Relaxed point defects in SiCu5AsS7 (P21)

Each is one defect in a periodic cell, named by the atoms that it adds and removes. Nearby atoms may have rearranged, and its site needn't be the most stable one. Unless it was free, the lattice is the bulk crystal's, which may come from another functional.

One Cu vacancy (As16Cu79S112Si16, charge -1), relaxed in r2SCAN:
223
Lattice="9.5703 0 -12.898 12.7215 -12.1806 -0.0236 -12.7215 -12.1806 0.0236" pbc="T T T"
S 9.056 -19.193 -12.066
S 2.689 -13.11 -12.055
S 9.055 -13.103 -12.062
S 15.415 -13.1 -12.075
S 2.699 -7.006 -12.052
S 9.056 -7.007 -12.063
S 15.417 -7.006 -12.076
S 9.044 -0.919 -12.067
S 7.018 -22.04 -12.03
Si 9.039 -21.464 -11.962
S 7.021 -15.951 -12.031
S 13.376 -15.953 -12.043
S 0.677 -15.943 -12.03
Si 9.035 -15.366 -11.961
Si 15.391 -15.365 -11.972
Si 2.688 -15.321 -11.957
S 0.667 -9.927 -12.026
S 7.018 -9.861 -12.033
S 13.38 -9.861 -12.044
Si 9.03 -9.269 -11.961
Si 15.393 -9.266 -11.974
S 7.022 -3.772 -12.03
Si 9.036 -3.17 -11.955
Cu 6.938 -18.22 -11.923
Cu 13.298 -18.225 -11.938
Cu 6.932 -12.133 -11.929
Cu 13.296 -12.131 -11.936
Cu 19.655 -12.129 -11.946
Si 2.62 -9.295 -11.949
Cu 6.935 -6.04 -11.925
Cu 13.299 -6.028 -11.935
Cu 5.89 -21.258 -10.178
Cu 3.684 -18.214 -10.176
Cu 10.061 -18.229 -10.187
S 3.705 -15.931 -10.218
S 10.068 -15.937 -10.224
Cu 5.884 -15.169 -10.179
Cu 12.249 -15.169 -10.189
Cu -0.423 -15.11 -10.169
Cu -2.629 -12.157 -10.157
Cu 3.673 -12.131 -10.183
Cu 10.044 -12.131 -10.187
Cu 16.404 -12.128 -10.197
S -2.646 -9.848 -10.206
S 3.7 -9.838 -10.219
S 10.066 -9.841 -10.225
S 16.425 -9.839 -10.239
Cu -0.413 -9.125 -10.183
Cu 5.881 -9.081 -10.18
Cu 12.249 -9.076 -10.189
Cu 3.682 -6.041 -10.177
Cu 10.047 -6.032 -10.186
S 3.705 -3.749 -10.212
S 10.086 -3.74 -10.228
Cu 5.89 -2.988 -10.178
S 5.833 -19.012 -10.106
S 12.204 -19.041 -10.122
S -0.476 -12.88 -10.119
S 5.825 -12.921 -10.111
S 12.194 -12.922 -10.117
S 18.551 -12.922 -10.126
S 5.832 -6.833 -10.106
S 12.196 -6.83 -10.119
S 6.828 -22.111 -8.303
Cu 8.942 -21.278 -8.318
S 2.627 -19.01 -8.328
S 8.99 -19.014 -8.342
As 6.886 -18.254 -8.274
As 0.523 -18.247 -8.264
S 0.477 -16.013 -8.304
S 6.836 -16.017 -8.308
S 13.196 -16.024 -8.321
Cu 2.59 -15.179 -8.291
Cu 8.949 -15.18 -8.3
Cu 15.307 -15.18 -8.31
S -3.728 -12.918 -8.323
S 2.612 -12.919 -8.329
S 8.987 -12.919 -8.338
S 15.349 -12.918 -8.344
As 0.488 -12.19 -8.289
As 6.877 -12.167 -8.279
As 13.243 -12.164 -8.282
S 0.457 -9.949 -8.273
S 6.837 -9.932 -8.31
S 13.195 -9.928 -8.319
Cu 2.569 -9.116 -8.304
Cu 8.946 -9.091 -8.3
Cu 15.308 -9.088 -8.31
S 2.625 -6.843 -8.328
S 8.988 -6.828 -8.339
As 0.521 -6.084 -8.269
As 6.882 -6.072 -8.275
S 6.837 -3.835 -8.304
Cu 8.952 -2.999 -8.305
As -5.837 -12.167 -8.244
S 3.736 -22.051 -6.463
Cu 3.707 -18.22 -6.455
Cu 10.067 -18.22 -6.47
S -2.617 -15.96 -6.451
S 3.738 -15.961 -6.463
S 10.103 -15.959 -6.474
Cu 3.694 -12.136 -6.469
Cu 10.068 -12.128 -6.466
Cu 16.426 -12.131 -6.47
S -2.629 -9.871 -6.455
S 3.734 -9.873 -6.466
S 10.102 -9.868 -6.473
Cu 3.704 -6.039 -6.46
Cu 10.068 -6.038 -6.467
S 3.738 -3.779 -6.46
Cu 5.884 -21.272 -6.416
S -0.516 -19.008 -6.425
S 5.843 -19.01 -6.434
Cu -0.464 -15.18 -6.427
Cu 5.887 -15.18 -6.426
Cu 12.253 -15.181 -6.441
S -6.879 -12.916 -6.399
S -0.519 -12.922 -6.415
S 5.838 -12.919 -6.438
S 12.205 -12.919 -6.443
Cu -2.656 -12.134 -6.447
Cu -0.482 -9.096 -6.399
Cu 5.884 -9.095 -6.433
Cu 12.253 -9.088 -6.437
S -0.517 -6.83 -6.423
S 5.842 -6.831 -6.436
Cu 5.886 -2.997 -6.421
As 2.695 -21.307 -4.616
S 2.748 -19.069 -4.592
Cu 0.651 -18.221 -4.602
Cu 7.001 -18.229 -4.6
S 6.944 -15.969 -4.559
As -3.673 -15.209 -4.618
As 2.69 -15.211 -4.626
As 9.047 -15.21 -4.639
S -3.632 -12.975 -4.586
S 2.751 -12.977 -4.593
S 9.102 -12.976 -4.605
Cu 0.653 -12.131 -4.608
Cu 7.004 -12.134 -4.612
Cu 13.367 -12.137 -4.611
S 6.942 -9.876 -4.564
S 13.311 -9.878 -4.571
As -3.676 -9.122 -4.619
As 2.692 -9.118 -4.629
As 9.046 -9.119 -4.64
S -3.617 -6.886 -4.584
S 2.75 -6.883 -4.591
S 9.105 -6.885 -4.605
Cu 0.651 -6.039 -4.602
Cu 7.006 -6.043 -4.609
S 6.945 -3.788 -4.557
As 2.691 -3.024 -4.619
S 2.752 -0.792 -4.569
S 0.587 -15.967 -4.55
Cu -5.744 -12.139 -4.537
S -5.78 -9.878 -4.526
S 0.591 -9.876 -4.54
S 0.587 -3.783 -4.547
S 3.721 -22.081 -2.779
S -2.633 -15.973 -2.779
S 3.728 -15.978 -2.787
S 10.084 -15.974 -2.801
S -2.632 -9.881 -2.781
S 3.728 -9.883 -2.788
S 10.086 -9.879 -2.802
S 3.714 -3.78 -2.77
Cu -0.509 -21.26 -2.709
S -0.497 -18.968 -2.681
S 5.862 -18.974 -2.683
Cu -2.699 -18.217 -2.705
Cu 3.66 -18.224 -2.711
Cu -6.872 -15.174 -2.696
Cu -0.51 -15.171 -2.71
Cu 5.85 -15.17 -2.722
S -0.491 -12.88 -2.682
S 5.86 -12.879 -2.689
S 12.206 -12.882 -2.707
Cu -2.696 -12.126 -2.72
Cu 3.657 -12.128 -2.713
Cu 10.017 -12.124 -2.726
Cu -6.873 -9.089 -2.688
Cu -0.509 -9.076 -2.71
Cu 5.851 -9.078 -2.723
S -0.499 -6.785 -2.679
S 5.857 -6.787 -2.688
Cu -2.705 -6.039 -2.704
Cu 3.651 -6.025 -2.711
Cu -0.512 -2.988 -2.711
S -6.872 -12.887 -2.641
Cu -9.093 -12.164 -2.614
Cu -3.703 -15.176 -0.957
Cu 2.65 -15.185 -0.97
Cu 9.015 -15.182 -0.978
Si 6.894 -12.315 -0.95
Cu -3.725 -9.107 -0.959
Cu 2.651 -9.09 -0.97
Cu 9.014 -9.091 -0.979
Si 6.898 -6.217 -0.954
Cu 2.631 -2.932 -0.959
Si 0.558 -0.163 -0.955
Cu 2.659 -21.297 -0.939
S 2.55 -19.01 -0.857
Si 0.538 -18.415 -0.939
Si 6.894 -18.411 -0.94
S -3.796 -12.903 -0.861
S 2.548 -12.91 -0.856
S 8.906 -12.906 -0.87
Si -5.828 -12.343 -0.895
Si 0.533 -12.318 -0.939
S 2.546 -6.816 -0.853
Si 0.534 -6.216 -0.94
S 0.498 -22.239 -0.844
S -3.81 -18.997 -0.846
S -5.837 -16.147 -0.826
S 0.511 -16.147 -0.837
S 6.872 -16.142 -0.847
S -5.851 -10.072 -0.812
S 0.511 -10.054 -0.835
S 6.872 -10.052 -0.849
S -3.81 -6.824 -0.847
S 0.511 -3.958 -0.836
S -10.181 -12.868 -0.738
